Relaxed structures from a DFT study of CF2 adsorbed on Ge(100)-(2×1), with one OH and one H on each dimer, and every OH on the same side of the row

They can include metastable forms and reference structures, such as a clean host or a free molecule. Learned potentials proposed many of the starting structures, and made any amorphous part.

A slab (CF2Ge56H24O4), relaxed in r2SCAN+rVV10 with the first 32 atoms held:
87
Lattice="11.3135 0 0 0 11.3135 0 0 0 28" pbc="T T F"
H 3.679 0.85 5.012
H 9.329 0.845 5
H 4.81 1.982 5.005
H 10.466 1.981 5.005
H 0.845 3.673 5
H 6.507 3.678 5.011
H 1.98 4.81 5.005
H 7.639 4.811 5.005
H 3.673 6.502 5
H 9.335 6.507 5.012
H 4.809 7.638 5.005
H 10.467 7.639 5.005
H 0.85 9.335 5.012
H 6.502 9.33 5
H 1.982 10.467 5.005
H 7.637 10.466 5.005
Ge 2.828 0 5.94
Ge 8.485 0 5.94
Ge 0 2.828 5.94
Ge 5.657 2.828 5.94
Ge 2.828 5.657 5.94
Ge 8.485 5.657 5.94
Ge 0 8.485 5.94
Ge 5.657 8.485 5.94
Ge 1.414 1.414 7.354
Ge 7.071 1.414 7.354
Ge 4.243 4.243 7.354
Ge 9.899 4.243 7.354
Ge 1.414 7.071 7.354
Ge 7.071 7.071 7.354
Ge 4.243 9.899 7.354
Ge 9.899 9.899 7.354
Ge 11.291 0.02 8.761
Ge 8.499 2.805 8.759
Ge 2.809 2.851 8.76
Ge 0.024 5.642 8.76
Ge 5.633 5.677 8.761
Ge 2.844 8.46 8.759
Ge 8.466 8.507 8.761
Ge 5.682 11.298 8.759
Ge 4.255 1.426 10.091
Ge 7.063 4.238 10.093
Ge 9.91 7.082 10.094
Ge 1.407 9.89 10.091
Ge 9.892 1.41 10.247
Ge 1.419 4.248 10.249
Ge 7.074 9.902 10.249
Ge 4.233 7.064 10.251
Ge 8.508 5.638 11.433
Ge 2.857 11.29 11.428
Ge 5.65 2.84 11.488
Ge 11.309 8.495 11.49
Ge 8.482 0.001 11.719
Ge 11.307 2.833 11.685
Ge 2.824 5.655 11.727
Ge 5.654 8.482 11.688
Ge 1.498 1.331 12.93
Ge 7.152 6.986 12.943
Ge 6.998 1.491 13.02
Ge 9.83 4.308 13.008
Ge 1.333 7.141 13.032
Ge 4.178 9.962 13.007
Ge 4.311 4.185 13.064
Ge 9.959 9.839 13.057
Ge 3.351 2.251 14.227
Ge 8.989 7.931 14.248
Ge 0.58 10.808 14.234
Ge 5.148 0.5 14.274
Ge 7.978 3.342 14.277
Ge 6.235 5.152 14.26
Ge 10.779 6.169 14.278
Ge 2.323 8.997 14.277
H 5.492 0.139 15.726
H 8.357 2.982 15.722
H 11.11 5.798 15.731
H 2.692 8.656 15.73
O 0.335 0.227 15.869
O 2.819 2.661 15.91
O 5.976 5.812 15.9
O 8.495 8.398 15.91
H 2.083 2.097 16.188
H 7.812 7.796 16.235
F 2.415 5.4 16.308
H 5.223 5.357 16.336
H 11.171 10.957 16.469
C 3.401 4.792 16.914
F 2.927 4.415 18.062

A slab (CF2Ge56H24O4), relaxed in r2SCAN+rVV10 with the first 32 atoms held:
87
Lattice="11.3135 0 0 0 11.3135 0 0 0 28" pbc="T T F"
H 3.679 0.85 5.012
H 9.329 0.845 5
H 4.81 1.982 5.005
H 10.466 1.981 5.005
H 0.845 3.673 5
H 6.507 3.678 5.011
H 1.98 4.81 5.005
H 7.639 4.811 5.005
H 3.673 6.502 5
H 9.335 6.507 5.012
H 4.809 7.638 5.005
H 10.467 7.639 5.005
H 0.85 9.335 5.012
H 6.502 9.33 5
H 1.982 10.467 5.005
H 7.637 10.466 5.005
Ge 2.828 0 5.94
Ge 8.485 0 5.94
Ge 0 2.828 5.94
Ge 5.657 2.828 5.94
Ge 2.828 5.657 5.94
Ge 8.485 5.657 5.94
Ge 0 8.485 5.94
Ge 5.657 8.485 5.94
Ge 1.414 1.414 7.354
Ge 7.071 1.414 7.354
Ge 4.243 4.243 7.354
Ge 9.899 4.243 7.354
Ge 1.414 7.071 7.354
Ge 7.071 7.071 7.354
Ge 4.243 9.899 7.354
Ge 9.899 9.899 7.354
Ge 11.291 0.02 8.761
Ge 8.499 2.805 8.76
Ge 2.809 2.851 8.76
Ge 0.024 5.643 8.761
Ge 5.635 5.677 8.761
Ge 2.845 8.459 8.759
Ge 8.466 8.507 8.762
Ge 5.683 11.297 8.759
Ge 4.256 1.425 10.089
Ge 7.064 4.238 10.094
Ge 9.909 7.082 10.096
Ge 1.408 9.89 10.089
Ge 9.891 1.409 10.247
Ge 1.418 4.248 10.248
Ge 4.236 7.065 10.251
Ge 7.075 9.903 10.25
Ge 8.51 5.638 11.438
Ge 2.859 11.288 11.424
Ge 5.65 2.839 11.487
Ge 11.311 8.496 11.491
Ge 8.483 0.002 11.721
Ge 11.307 2.833 11.684
Ge 2.825 5.656 11.724
Ge 5.656 8.482 11.689
Ge 1.5 1.33 12.921
Ge 7.154 6.986 12.948
Ge 6.998 1.493 13.022
Ge 9.832 4.307 13.013
Ge 1.336 7.142 13.03
Ge 4.18 9.963 13.006
Ge 4.309 4.184 13.061
Ge 9.96 9.839 13.061
Ge 3.347 2.252 14.224
Ge 0.585 10.81 14.231
Ge 5.146 0.503 14.273
Ge 7.976 3.345 14.282
Ge 6.228 5.152 14.261
Ge 10.789 6.166 14.28
Ge 8.995 7.927 14.251
Ge 2.326 8.997 14.276
H 5.49 0.142 15.726
H 8.355 2.981 15.726
H 11.137 5.796 15.729
H 2.692 8.658 15.731
O 0.355 0.239 15.865
O 2.795 2.652 15.901
O 5.944 5.811 15.897
O 8.5 8.397 15.912
H 2.068 2.071 16.171
H 7.808 7.804 16.233
H 5.189 5.352 16.323
H 11.203 10.97 16.475
F 2.344 5.245 16.843
C 3.48 4.654 17.091
F 3.324 4.055 18.234

A slab (CF2Ge56H24O4), relaxed in r2SCAN+rVV10 with the first 32 atoms held:
87
Lattice="11.3135 0 0 0 11.3135 0 0 0 28" pbc="T T F"
H 3.679 0.85 5.012
H 9.329 0.845 5
H 4.81 1.982 5.005
H 10.466 1.981 5.005
H 0.845 3.673 5
H 6.507 3.678 5.011
H 1.98 4.81 5.005
H 7.639 4.811 5.005
H 3.673 6.502 5
H 9.335 6.507 5.012
H 4.809 7.638 5.005
H 10.467 7.639 5.005
H 0.85 9.335 5.012
H 6.502 9.33 5
H 1.982 10.467 5.005
H 7.637 10.466 5.005
Ge 2.828 0 5.94
Ge 8.485 0 5.94
Ge 0 2.828 5.94
Ge 5.657 2.828 5.94
Ge 2.828 5.657 5.94
Ge 8.485 5.657 5.94
Ge 0 8.485 5.94
Ge 5.657 8.485 5.94
Ge 1.414 1.414 7.354
Ge 7.071 1.414 7.354
Ge 4.243 4.243 7.354
Ge 9.899 4.243 7.354
Ge 1.414 7.071 7.354
Ge 7.071 7.071 7.354
Ge 4.243 9.899 7.354
Ge 9.899 9.899 7.354
Ge 11.29 0.021 8.761
Ge 8.5 2.806 8.76
Ge 2.808 2.851 8.759
Ge 0.022 5.642 8.76
Ge 5.635 5.677 8.761
Ge 2.845 8.461 8.759
Ge 8.465 8.507 8.761
Ge 5.682 11.296 8.759
Ge 4.254 1.424 10.088
Ge 7.067 4.24 10.095
Ge 9.906 7.081 10.096
Ge 1.408 9.893 10.09
Ge 9.891 1.41 10.249
Ge 1.416 4.247 10.247
Ge 4.237 7.066 10.25
Ge 7.074 9.902 10.25
Ge 8.506 5.641 11.445
Ge 2.854 11.293 11.429
Ge 5.652 2.836 11.48
Ge 11.31 8.495 11.485
Ge 8.481 0.001 11.721
Ge 11.306 2.833 11.689
Ge 2.824 5.656 11.717
Ge 5.656 8.484 11.693
Ge 1.496 1.332 12.935
Ge 6.995 1.492 13.022
Ge 4.315 4.187 13.044
Ge 9.831 4.308 13.017
Ge 7.153 6.993 12.961
Ge 1.337 7.142 13.022
Ge 4.177 9.966 13.006
Ge 9.963 9.837 13.053
Ge 3.35 2.269 14.218
Ge 0.581 10.802 14.236
Ge 5.142 0.506 14.276
Ge 7.971 3.345 14.281
Ge 6.224 5.153 14.26
Ge 10.797 6.165 14.281
Ge 9.005 7.931 14.256
Ge 2.326 8.994 14.273
H 5.489 0.136 15.726
H 8.344 2.98 15.727
H 11.161 5.796 15.728
H 2.693 8.648 15.724
O 0.331 0.199 15.878
O 2.799 2.737 15.884
O 5.911 5.8 15.895
O 8.528 8.418 15.918
H 2.155 2.098 16.221
H 7.847 7.824 16.258
H 5.403 5.138 16.411
H 11.152 10.924 16.461
C 4.46 3.628 17.387
F 4.962 2.449 17.642
F 3.557 3.828 18.302

A slab (CF2Ge56H24O4), relaxed in r2SCAN+rVV10 with the first 32 atoms held:
87
Lattice="11.3135 0 0 0 11.3135 0 0 0 28" pbc="T T F"
H 3.679 0.85 5.012
H 9.329 0.845 5
H 4.81 1.982 5.005
H 10.466 1.981 5.005
H 0.845 3.673 5
H 6.507 3.678 5.011
H 1.98 4.81 5.005
H 7.639 4.811 5.005
H 3.673 6.502 5
H 9.335 6.507 5.012
H 4.809 7.638 5.005
H 10.467 7.639 5.005
H 0.85 9.335 5.012
H 6.502 9.33 5
H 1.982 10.467 5.005
H 7.637 10.466 5.005
Ge 2.828 0 5.94
Ge 8.485 0 5.94
Ge 0 2.828 5.94
Ge 5.657 2.828 5.94
Ge 2.828 5.657 5.94
Ge 8.485 5.657 5.94
Ge 0 8.485 5.94
Ge 5.657 8.485 5.94
Ge 1.414 1.414 7.354
Ge 7.071 1.414 7.354
Ge 4.243 4.243 7.354
Ge 9.899 4.243 7.354
Ge 1.414 7.071 7.354
Ge 7.071 7.071 7.354
Ge 4.243 9.899 7.354
Ge 9.899 9.899 7.354
Ge 11.29 0.021 8.761
Ge 8.5 2.806 8.76
Ge 2.808 2.851 8.759
Ge 0.022 5.643 8.761
Ge 5.635 5.677 8.761
Ge 2.845 8.461 8.759
Ge 8.465 8.507 8.761
Ge 5.682 11.296 8.759
Ge 4.254 1.424 10.087
Ge 7.066 4.24 10.095
Ge 9.906 7.081 10.096
Ge 1.407 9.892 10.09
Ge 9.891 1.409 10.249
Ge 1.415 4.247 10.247
Ge 4.237 7.066 10.25
Ge 7.074 9.902 10.25
Ge 8.506 5.641 11.445
Ge 2.854 11.293 11.429
Ge 5.652 2.836 11.48
Ge 11.31 8.495 11.485
Ge 8.481 0.001 11.721
Ge 11.306 2.833 11.688
Ge 2.824 5.656 11.717
Ge 5.656 8.484 11.693
Ge 1.496 1.332 12.934
Ge 6.995 1.492 13.022
Ge 4.314 4.187 13.044
Ge 9.831 4.309 13.016
Ge 7.153 6.992 12.961
Ge 1.337 7.142 13.022
Ge 4.178 9.967 13.006
Ge 9.963 9.838 13.054
Ge 3.348 2.27 14.217
Ge 0.582 10.802 14.236
Ge 5.141 0.507 14.276
Ge 7.972 3.344 14.28
Ge 6.224 5.152 14.259
Ge 10.797 6.165 14.281
Ge 9.005 7.93 14.257
Ge 2.326 8.994 14.273
H 5.489 0.137 15.726
H 8.345 2.98 15.727
H 11.161 5.795 15.728
H 2.693 8.648 15.725
O 0.334 0.203 15.878
O 2.794 2.736 15.882
O 5.91 5.798 15.895
O 8.527 8.416 15.918
H 2.147 2.097 16.215
H 7.846 7.821 16.258
H 5.401 5.136 16.411
H 11.16 10.927 16.464
C 4.449 3.629 17.387
F 4.944 2.45 17.655
F 3.543 3.842 18.296
